Relaxed structures from a DFT study of S on O's site next to a vacancy of O in SiO2 (P3221)

They can include metastable forms and reference structures, such as a clean host or a free molecule. Learned potentials proposed many of the starting structures, and made any amorphous part.

A periodic cell (O94SSi48), relaxed in HSE06:
143
Lattice="-12.2981 4.2602 0 -2.4596 -12.7805 0 7.3788 4.2602 10.8321" pbc="T T T"
Si -6.089 -10.567 0.016
Si -3.532 -6.295 0.016
Si -5.993 -1.958 0.135
O -2.054 -6.18 0.6
O -12.005 -6.015 0.601
O -7.062 -6.042 0.629
O -7.113 2.377 0.624
O -11.984 2.624 0.563
O -4.632 -10.357 0.664
O -9.473 -1.679 0.655
O -4.598 -1.624 0.856
O -11.906 -2.61 1.003
O -2.153 -11.043 1.142
O -2.158 -2.495 1.121
O -9.593 1.679 1.126
O -9.544 -6.658 1.161
O -4.585 -6.736 1.157
O -7.056 -2.488 1.225
O -4.638 1.701 1.164
Si -11.066 1.97 1.738
Si -3.592 -10.798 1.811
Si -1.025 -6.617 1.767
Si -11.016 -6.483 1.788
Si -6.041 -6.509 1.795
Si -8.522 -2.228 1.841
Si -6.092 1.968 1.803
Si -3.529 -2.242 1.913
O 0.549 -3.63 2.236
O -1.538 -8.028 2.388
O -11.496 -7.894 2.393
O -9.089 -3.619 2.417
O -6.563 -7.885 2.451
O -4.118 -3.628 2.471
O -6.591 0.626 2.532
O -1.611 0.617 2.521
O -3.513 -9.652 2.941
O -0.994 -5.544 2.927
O -10.976 -5.368 2.95
O -5.985 -5.385 2.948
O 1.402 -1.179 2.91
O -6.009 3.154 2.896
O -8.457 -1.138 3.021
O -3.377 -1.193 3.138
Si -0.701 -3.938 3.382
Si -9.976 4.23 3.531
Si -7.549 -8.492 3.571
Si -2.528 -8.53 3.551
Si -5.041 -4.267 3.623
Si -10.041 -4.212 3.583
Si -7.536 0 3.679
Si -2.552 0.057 3.692
O -3.441 -7.358 4.168
O -8.496 -7.35 4.192
O -10.973 -3.053 4.184
O 1.385 1.128 4.159
O -3.561 1.195 4.233
O -5.982 -3.138 4.284
O -8.452 1.136 4.344
O -9.111 -4.859 4.739
O -9.052 3.654 4.72
O -1.666 -9.166 4.764
O -4.121 -4.906 4.781
O -6.597 -0.642 4.823
O -4.192 3.669 4.771
O -1.62 -0.313 4.976
S 0.733 -4.324 5.09
Si 1.323 2.216 5.335
Si -3.582 -6.301 5.378
Si 1.279 -6.264 5.431
Si -8.565 -6.237 5.362
Si -6.077 -2.028 5.442
Si -8.558 2.305 5.441
Si -3.686 2.29 5.408
O -7.099 -6.016 5.991
O -9.507 -1.961 6.029
O -2.178 -6.085 6.117
O -4.617 -1.766 6.087
O 2.732 2.42 6.06
O -2.245 2.51 6.131
O -7.106 2.571 6.089
O 0.292 -1.369 6.45
Si -1.228 -0.971 6.354
O 0.253 1.664 6.437
O -4.652 -6.855 6.459
O -7.084 6.029 6.537
O 0.304 -6.956 6.556
O -7.033 -2.536 6.633
O 2.74 -2.352 6.642
O -4.673 1.75 6.556
O -2.154 -2.169 6.843
Si -6.082 -6.542 7.127
Si -1.137 1.978 7.14
Si -1.117 -6.6 7.215
Si -8.518 -2.321 7.225
Si -6.115 2.024 7.232
Si 3.773 1.991 7.213
Si -3.704 -2.197 7.324
Si 1.355 -2.156 7.414
O -1.631 0.346 7.578
O -4.16 4.88 7.804
O -1.694 -7.964 7.883
O -8.989 -3.686 7.924
O -4.081 -3.62 7.925
O -6.636 0.638 7.855
O 3.3 0.619 7.909
O 0.812 -3.529 8.023
O -5.961 -5.411 8.27
O 3.794 -5.398 8.328
O 3.82 3.134 8.345
O -0.979 -5.46 8.355
O -0.966 2.9 8.429
O -5.988 3.117 8.407
O -3.742 -1.036 8.469
O 1.512 -1.138 8.654
Si 2.29 -8.523 9.023
Si -5.055 -4.322 9.018
Si -7.568 -0.018 8.999
Si -2.61 -0.042 9.002
Si -5.055 4.283 9.007
Si -0.132 -4.297 9.068
Si -0.116 4.163 9.055
Si 2.476 0.035 9.166
O -3.249 1.308 9.519
O 1.347 -7.374 9.641
O -5.986 -3.192 9.68
O -1.14 -3.225 9.737
O 3.805 -3.144 9.67
O -1.129 5.251 9.663
O -5.974 5.431 9.65
O 1.567 1.18 9.826
O -1.59 -0.685 10.039
O -4.127 -5.005 10.135
O -6.62 -0.683 10.122
O -4.08 3.675 10.141
O 0.783 -4.905 10.247
O 0.827 3.627 10.24
O 5.634 3.647 10.212
O 3.472 -0.579 10.265
Si -6.081 -2.036 10.802
Si -1.132 -2.04 10.824
Si -3.514 2.322 10.787
Si 6.232 2.288 10.816
Si -1.192 6.394 10.813

A periodic cell (O94SSi48, charge +1, net moment 1 μB), relaxed in HSE06:
143
Lattice="-12.2981 4.2602 0 -2.4596 -12.7805 0 7.3788 4.2602 10.8321" pbc="T T T"
Si -3.637 -6.25 0.019
O -7.061 -6.032 0.65
O -2.174 -6.006 0.642
O -9.545 -1.789 0.639
O -4.632 -1.751 0.59
O -7.12 2.541 0.633
O -11.976 -5.982 0.669
O -12.033 2.486 0.718
O -4.715 -10.408 0.78
O -9.522 -6.752 1.146
O -2.19 -2.584 1.074
O -12.018 -2.513 1.131
O -4.704 1.743 1.127
O -9.557 1.753 1.079
O -4.609 -6.776 1.191
O -7.078 -2.482 1.16
S -2.099 -11.719 1.32
Si -3.602 -2.194 1.74
Si -10.948 -6.515 1.827
Si -6.062 -6.503 1.825
Si -1.164 -6.52 1.789
Si -8.537 -2.267 1.803
Si -10.965 1.951 1.814
Si -6.139 2.02 1.798
Si -1.545 1.869 2.131
O -11.498 -7.899 2.437
O -1.689 -7.917 2.412
O -11.461 0.557 2.432
O -6.659 0.647 2.447
O -6.578 -7.872 2.501
O -9.034 -3.654 2.454
O -4.133 -3.473 2.543
O -3.383 -0.919 2.708
O -5.969 -5.341 2.935
O -6.016 3.144 2.943
O -3.536 -9.683 3.037
O -10.903 -5.403 2.982
O -1.076 -5.416 2.963
O 1.469 -1.214 2.998
O -8.494 -1.145 2.961
Si -2.558 0.194 3.513
Si -7.55 -8.509 3.62
Si -2.573 -8.51 3.619
Si -9.969 -4.252 3.622
Si -0.131 -4.274 3.595
Si -5.065 -4.208 3.63
Si -7.572 0.001 3.608
Si -9.926 4.228 3.625
O -8.5 -7.372 4.244
O -10.908 -3.105 4.243
O -1.035 -3.073 4.174
O 1.41 1.115 4.237
O -3.497 -7.368 4.253
O -6.045 -3.133 4.312
O -8.51 1.134 4.262
O -3.6 1.115 4.324
O -1.509 -0.519 4.522
O -1.614 -9.157 4.735
O -9.06 -4.875 4.798
O -4.11 -4.865 4.752
O 0.768 -4.879 4.786
O -6.628 -0.614 4.76
O -4.187 3.626 4.792
O -8.985 3.652 4.79
Si -1.096 -1.9 5.279
Si -8.543 -6.267 5.419
Si 1.304 -6.26 5.415
Si -3.586 -6.237 5.402
Si -6.109 -1.979 5.432
Si -8.528 2.243 5.432
Si 1.329 2.241 5.406
Si -3.648 2.267 5.461
O -7.074 -6.047 6.032
O 0.331 -1.708 5.999
O -2.171 2.512 6.044
O -2.14 -5.993 6.061
O -9.546 -1.757 6.077
O -4.651 -1.71 6.054
O -7.065 2.432 6.068
O 2.769 2.466 6.079
O -2.156 -2.315 6.416
O -4.598 -6.759 6.541
O 0.284 1.758 6.531
O 0.308 -6.778 6.569
O -7.088 -2.459 6.617
O 2.756 -2.48 6.592
O -4.608 1.755 6.644
O -7.068 6 6.587
Si -3.58 -2.21 7.143
Si -6.052 -6.524 7.181
Si -1.143 -6.524 7.213
Si -8.551 -2.25 7.241
Si 1.284 -2.232 7.196
Si -1.159 2.009 7.198
Si 3.778 1.971 7.238
Si -6.076 1.987 7.257
O -4.002 -3.653 7.748
O -1.669 -7.911 7.833
O 0.752 -3.615 7.828
O -1.679 0.625 7.836
O 3.258 -7.899 7.892
O -6.584 0.615 7.936
O 3.251 0.6 7.889
O -4.085 4.88 7.85
O -5.961 -5.359 8.302
O -1.056 -5.424 8.391
O 3.802 -5.398 8.414
O -3.517 -1.165 8.373
O 1.341 -1.127 8.369
O -6.012 3.144 8.375
O -1.085 3.122 8.358
O 3.871 3.087 8.401
Si -4.965 -4.249 8.892
Si 2.328 -8.541 9.038
Si -0.126 -4.268 9.012
Si -7.574 0.011 9.049
Si -2.585 -0.01 9.007
Si 2.281 -0.001 9.031
Si -5.03 4.256 8.997
Si -0.151 4.267 8.994
O -5.857 -3.015 9.479
O 1.342 1.152 9.647
O -5.936 5.43 9.621
O -1.076 5.434 9.607
O 1.377 -7.414 9.68
O -1.062 -3.147 9.684
O 3.803 -3.11 9.69
O -3.539 1.104 9.67
O -4.132 -4.852 10.129
O 0.837 -4.897 10.155
O -1.641 -0.634 10.157
O 3.186 -0.623 10.215
O -4.117 3.617 10.16
O 5.733 3.647 10.222
O 0.757 3.653 10.175
O -6.674 -0.635 10.253
Si -5.934 -1.968 10.678
Si 1.244 -6.299 10.825
Si -1.126 -2.006 10.819
Si -3.614 2.237 10.817
Si 6.231 2.225 10.816
Si 1.28 2.269 10.809
Si -1.166 6.537 10.774

A periodic cell (O94SSi48, charge -1, net moment 1 μB), relaxed in HSE06:
143
Lattice="-12.2981 4.2602 0 -2.4596 -12.7805 0 7.3788 4.2602 10.8321" pbc="T T T"
Si -11.011 -2.033 0.006
O -4.644 -10.082 0.592
O -11.964 -6.037 0.584
O -7.08 -6.049 0.633
O -2.164 -6.007 0.639
O -4.614 -1.721 0.645
O -11.993 2.408 0.649
O -9.558 -1.785 0.655
O -7.127 2.557 0.664
O -2.172 -2.591 1.047
O -4.673 1.799 1.039
O -4.615 -6.747 1.135
O -7.076 -2.494 1.133
O -9.541 1.692 1.125
O -9.531 -6.767 1.16
O -12.025 -2.517 1.162
S -2.171 -11.624 1.447
Si -10.998 -6.523 1.783
Si -6.054 -6.49 1.798
Si -1.187 -6.545 1.808
Si -8.522 -2.264 1.794
Si -3.535 -2.137 1.78
Si -10.977 1.935 1.807
Si -6.073 2.034 1.77
Si -4.109 -10.863 1.995
O -1.737 -7.925 2.418
O -11.498 0.55 2.44
O -6.589 0.654 2.427
O -11.49 -7.896 2.463
O -6.558 -7.833 2.52
O -9.034 -3.64 2.45
O -4.083 -3.448 2.546
O -3.262 -0.909 2.747
O -10.926 -5.385 2.928
O -5.942 -5.303 2.881
O -5.956 3.139 2.936
O -3.767 -9.581 2.988
O -1.096 -5.433 2.977
O 1.47 -1.246 2.995
O -8.42 -1.146 2.951
Si -2.359 0.245 3.525
Si -2.694 -8.559 3.565
Si -7.509 -8.512 3.631
Si -9.985 -4.264 3.593
Si -0.158 -4.282 3.605
Si -5.033 -4.189 3.603
Si -7.485 -0.003 3.593
Si -9.943 4.213 3.614
O -3.529 -7.356 4.245
O -10.914 -3.124 4.247
O -1.062 -3.107 4.219
O -8.486 -7.392 4.257
O -6.029 -3.129 4.286
O -8.449 1.089 4.27
O -3.533 1.142 4.291
O 1.433 1.025 4.367
O -1.728 -9.23 4.678
O -4.118 -4.861 4.748
O -6.529 -0.614 4.74
O -8.948 3.605 4.735
O -9.055 -4.891 4.751
O 0.77 -4.897 4.775
O -1.753 -0.621 4.83
O -4.17 3.643 4.824
Si -8.551 -6.27 5.408
Si 1.303 -6.271 5.412
Si -3.603 -6.242 5.39
Si -6.049 -1.99 5.423
Si -1.16 -1.98 5.382
Si -8.506 2.222 5.415
Si -3.612 2.249 5.43
Si 1.284 2.233 5.41
O -2.147 -6.016 6.033
O 0.312 -1.735 6.011
O -7.095 -6.048 6.055
O -9.543 -1.768 6.06
O -4.591 -1.804 6.069
O -7.059 2.412 6.085
O -2.173 2.543 6.1
O 2.724 2.561 6.069
O 0.301 -6.77 6.572
O -4.611 -6.733 6.55
O -2.107 -2.558 6.566
O 2.755 -2.489 6.564
O -7.073 -2.448 6.577
O -4.592 1.733 6.613
O 0.29 1.782 6.597
O -7.111 6.043 6.561
Si -6.065 -6.526 7.2
Si -1.158 -6.513 7.2
Si -3.557 -2.301 7.203
Si -8.529 -2.246 7.221
Si 1.292 -2.228 7.182
Si -6.046 1.95 7.249
Si -1.165 2.021 7.236
Si 3.739 2.045 7.21
O -1.672 -7.894 7.846
O -4.047 -3.705 7.831
O 0.744 -3.6 7.817
O 3.231 0.658 7.849
O -9.014 -3.643 7.855
O -6.541 0.58 7.936
O -1.675 0.644 7.893
O -4.077 4.859 7.851
O -6 -5.391 8.345
O -1.112 -5.378 8.342
O 3.82 -5.384 8.374
O -3.491 -1.181 8.366
O 1.373 -1.113 8.35
O -5.986 3.109 8.369
O -1.081 3.134 8.404
O 3.839 3.157 8.372
Si 2.342 -8.505 9.021
Si -5.045 -4.254 8.973
Si -0.186 -4.225 8.973
Si -2.604 -0.016 9.03
Si 2.31 0.018 9.007
Si -5.03 4.238 8.996
Si -0.136 4.276 9.019
Si -7.532 -0.022 9.065
O -5.924 -3.022 9.504
O 1.434 -7.339 9.643
O -1.121 -3.094 9.637
O 3.846 -3.101 9.648
O -5.955 5.403 9.594
O -1.055 5.438 9.643
O -3.566 1.098 9.687
O 1.391 1.16 9.669
O 0.75 -4.839 10.116
O -4.199 -4.879 10.198
O -1.668 -0.611 10.202
O 3.245 -0.617 10.158
O -4.126 3.607 10.172
O 5.726 3.61 10.161
O 0.795 3.66 10.181
O -6.667 -0.659 10.267
Si 1.317 -6.192 10.781
Si -6.069 -2.058 10.807
Si -1.161 -2.005 10.826
Si 3.768 -1.992 10.812
Si 6.246 2.221 10.787
Si 1.324 2.282 10.827
Si -1.175 6.529 10.823

A periodic cell (O94SSi48, charge -1, net moment 1 μB), relaxed in HSE06:
143
Lattice="-12.2981 4.2602 0 -2.4596 -12.7805 0 7.3788 4.2602 10.8321" pbc="T T T"
Si -8.52 -6.314 0.041
Si -13.266 -6.203 0.049
Si -8.578 2.269 0.021
Si -5.939 -10.651 0.094
O -2.162 -6.054 0.638
O -9.534 -1.743 0.629
O -12.151 2.531 0.577
O -7.088 -5.966 0.691
O -4.721 -1.744 0.682
O -7.124 2.449 0.692
O -4.556 -10.215 0.784
O -11.951 -5.609 0.917
O -2.258 -2.473 0.898
O -4.63 -6.774 1.114
O -7.13 -2.587 1.106
O -11.971 -2.448 1.144
O -9.659 1.821 1.131
O -9.552 -6.733 1.198
O -4.612 1.799 1.198
O -2.002 -10.779 1.335
Si -3.607 -2.235 1.728
Si -11.128 2.093 1.741
Si -6.053 -6.496 1.803
Si -1.131 -6.527 1.782
Si -8.551 -2.275 1.788
Si -6.073 2.018 1.83
Si -3.485 -10.693 1.898
Si -10.98 -6.419 1.893
O -6.584 -7.871 2.449
O -1.567 -7.934 2.423
O -11.571 -7.834 2.412
O -9.091 -3.63 2.465
O -4.071 -3.595 2.467
O 0.702 -3.541 2.45
O -6.549 0.641 2.515
O -1.53 0.671 2.506
O -1.081 -5.402 2.941
O -8.436 -1.139 2.922
O -3.431 -1.097 2.852
O 1.26 -1.021 2.881
O -5.935 -5.379 2.955
O -6.027 3.179 2.952
O -3.529 -9.602 3.094
O -10.768 -5.508 3.212
Si -7.526 -8.487 3.603
Si -2.517 -8.468 3.605
Si -5.043 -4.209 3.601
Si -0.172 -4.25 3.6
Si -7.541 0.003 3.613
Si -2.54 0.022 3.579
Si -10.048 4.318 3.559
Si -9.916 -4.25 3.708
O -3.381 -7.206 4.092
O -6.021 -3.079 4.197
O -8.513 1.131 4.217
O -3.523 1.138 4.201
O -8.415 -7.324 4.269
O -1.142 -3.164 4.29
O -10.892 -3.129 4.315
O 1.387 1.206 4.292
O 0.788 -4.886 4.735
O -9.13 3.616 4.691
O -4.145 3.626 4.742
O -1.631 -9.055 4.822
O -8.908 -4.789 4.848
O -4.176 -4.823 4.817
O -6.672 -0.627 4.81
O -1.709 -0.65 4.788
Si -3.617 -6.238 5.346
Si 1.269 -6.252 5.449
Si -6.171 -2.031 5.419
Si -1.238 -2.041 5.443
Si -3.654 2.233 5.378
Si -8.609 2.255 5.369
Si -8.502 -6.228 5.453
Si 1.306 2.32 5.454
O -7.165 2.497 6.041
O -2.249 -5.958 6.134
O -4.732 -1.785 6.089
O 0.201 -1.802 6.117
O -2.226 2.462 6.076
O -7.072 -6.042 6.157
O -9.622 -1.753 6.173
O 2.729 2.553 6.164
O -4.651 -7.007 6.305
O 0.201 -6.746 6.548
O -7.208 -2.593 6.508
O 2.678 -2.512 6.517
O -4.709 1.711 6.48
O -7.112 6.03 6.539
O -2.274 -2.539 6.57
O 0.259 1.813 6.571
Si -5.996 -6.733 7.136
Si -1.227 -6.519 7.24
Si -3.719 -2.278 7.239
Si 1.254 -2.299 7.228
Si -6.146 1.946 7.169
Si -1.198 2 7.221
Si -8.602 -2.347 7.29
Si 3.762 1.973 7.26
O -4.12 4.657 7.703
O 3.226 0.548 7.803
O -6.662 0.56 7.792
O 3.076 -7.984 7.87
O -1.744 -7.906 7.869
O 0.765 -3.685 7.88
O -4.247 -3.627 7.915
O -1.658 0.601 7.866
O -3.586 -1.116 8.341
O -5.647 -5.789 8.364
O 3.828 -5.464 8.424
O -1.115 -5.436 8.424
O 1.365 -1.191 8.394
O -6.033 3.032 8.361
O -1.159 3.124 8.379
O 3.887 2.969 8.516
Si -5.058 4.184 8.93
Si -5.136 -4.402 9.031
Si -7.506 -0.062 9.031
Si -2.601 -0.042 9.008
Si 2.32 -0.046 8.999
Si -0.208 4.247 9.034
Si -0.086 -4.378 9.062
Si 4.994 3.978 9.191
O -5.93 5.41 9.489
S -6.909 -3.533 9.597
O 3.845 -3.158 9.645
O 1.4 1.106 9.644
O -3.496 1.11 9.679
O -1.111 5.378 9.722
O -0.955 -3.282 9.849
O 0.936 -5.15 10.033
O 1.697 -7.728 10.074
O -1.653 -0.74 10.102
O -4.129 3.612 10.116
O -4.098 -4.853 10.198
O 3.27 -0.654 10.15
O -6.516 -0.574 10.177
O 0.731 3.586 10.162
Si 6.136 2.35 10.571
Si 3.777 -2.041 10.798
Si 1.259 2.214 10.805
Si -3.599 2.258 10.8

A periodic cell (O94SSi48, charge -2), relaxed in HSE06:
143
Lattice="-12.2981 4.2602 0 -2.4596 -12.7805 0 7.3788 4.2602 10.8321" pbc="T T T"
Si -8.53 -6.296 0.027
Si -11.021 -2.047 0.022
Si -6.075 -1.982 0.032
Si -5.849 -10.479 0.193
O -4.312 -9.746 0.311
O -11.935 -6.082 0.554
O -7.083 -6.026 0.678
O -2.166 -5.996 0.654
O -9.567 -1.789 0.664
O -4.637 -1.732 0.68
O -12.017 2.402 0.663
O -7.224 2.646 0.726
O -4.814 1.708 0.91
O -2.191 -2.574 1.053
O -9.586 1.667 1.102
O -9.521 -6.78 1.204
O -4.614 -6.722 1.153
O -12.033 -2.516 1.185
O -7.093 -2.498 1.173
S -2.184 -11.558 1.458
Si -4.19 -10.706 1.746
Si -6.111 2.023 1.73
Si -1.202 -6.553 1.822
Si -11.007 -6.548 1.785
Si -6.052 -6.494 1.825
Si -8.548 -2.276 1.814
Si -3.549 -2.145 1.808
Si -11.002 1.921 1.811
O -1.751 -7.935 2.419
O -9.066 -3.662 2.442
O -11.515 0.532 2.445
O -6.705 0.667 2.401
O -11.506 -7.91 2.481
O -4.068 -3.493 2.539
O -6.565 -7.828 2.551
O -3.297 -0.954 2.822
O -3.845 -9.546 2.933
O -10.967 -5.397 2.923
O -5.936 -5.323 2.928
O -5.929 3.095 2.932
O -1.112 -5.447 2.999
O 1.457 -1.265 3.003
O -8.471 -1.175 2.985
Si -2.74 -8.585 3.537
Si -2.327 0.263 3.462
Si -7.514 -8.548 3.637
Si -10.011 -4.289 3.587
Si -0.169 -4.295 3.617
Si -5.011 -4.205 3.62
Si -7.538 -0.006 3.591
Si -9.956 4.191 3.628
O -1.061 -3.112 4.226
O -8.517 -7.453 4.282
O -3.497 -7.356 4.273
O -10.923 -3.145 4.256
O -5.997 -3.122 4.281
O -8.509 1.054 4.31
O -3.514 1.104 4.301
O 1.421 0.986 4.403
O -1.779 -9.285 4.644
O -9.067 -4.932 4.723
O -6.544 -0.609 4.712
O -1.587 -0.571 4.745
O -8.962 3.576 4.747
O -4.096 -4.863 4.774
O 0.76 -4.914 4.782
O -4.169 3.617 4.833
Si -8.577 -6.304 5.406
Si 1.297 -6.288 5.419
Si -3.585 -6.248 5.421
Si -6.058 -1.975 5.407
Si -1.133 -1.957 5.367
Si -8.523 2.2 5.442
Si -3.611 2.217 5.426
Si 1.261 2.218 5.416
O -7.115 -6.083 6.039
O -2.156 -6.002 6.117
O -9.55 -1.773 6.055
O -4.619 -1.76 6.08
O 0.317 -1.818 6.071
O -7.058 2.391 6.073
O -2.183 2.527 6.119
O 2.696 2.579 6.075
O -7.086 -2.459 6.542
O -2.143 -2.489 6.517
O 0.295 -6.794 6.571
O -4.625 -6.746 6.551
O 2.766 -2.492 6.619
O -4.596 1.705 6.611
O 0.281 1.782 6.621
O -7.143 6.061 6.574
Si -6.081 -6.53 7.191
Si -3.577 -2.278 7.194
Si -8.529 -2.246 7.215
Si -6.052 1.925 7.245
Si 3.714 2.095 7.235
Si -1.134 -6.513 7.258
Si 1.302 -2.272 7.258
Si -1.175 2.022 7.259
O -4.055 -3.691 7.815
O -9.001 -3.649 7.836
O -1.659 -7.907 7.875
O -6.555 0.573 7.942
O -1.673 0.646 7.929
O 3.206 0.711 7.887
O -4.084 4.868 7.872
O 0.821 -3.635 7.953
O -6.026 -5.366 8.304
O 3.838 -5.374 8.346
O -1.023 -5.411 8.415
O -3.496 -1.181 8.375
O 1.371 -1.101 8.373
O -5.986 3.102 8.35
O -1.095 3.149 8.414
O 3.822 3.224 8.376
Si -5.074 -4.236 8.946
Si 2.358 -8.456 9.043
Si 2.3 0.033 9.034
Si -5.04 4.222 9
Si -0.139 4.28 9.041
Si -0.086 -4.297 9.131
Si -7.542 -0.029 9.093
Si -2.603 -0.034 9.054
O -5.949 -3.004 9.474
O 3.87 -3.06 9.635
O -5.973 5.363 9.622
O 1.559 -7.27 9.717
O -1.08 -3.14 9.694
O -3.567 1.072 9.719
O 1.363 1.153 9.709
O -1.045 5.458 9.652
O 5.762 3.584 10.122
O -4.259 -4.879 10.18
O -1.672 -0.651 10.216
O -6.588 -0.63 10.244
O 3.246 -0.6 10.175
O -4.131 3.583 10.168
O 0.76 3.644 10.213
O 0.781 -4.869 10.318
Si -6.065 -2.055 10.799
Si 3.766 -1.985 10.821
Si 6.231 2.211 10.788
Si -1.214 6.549 10.828
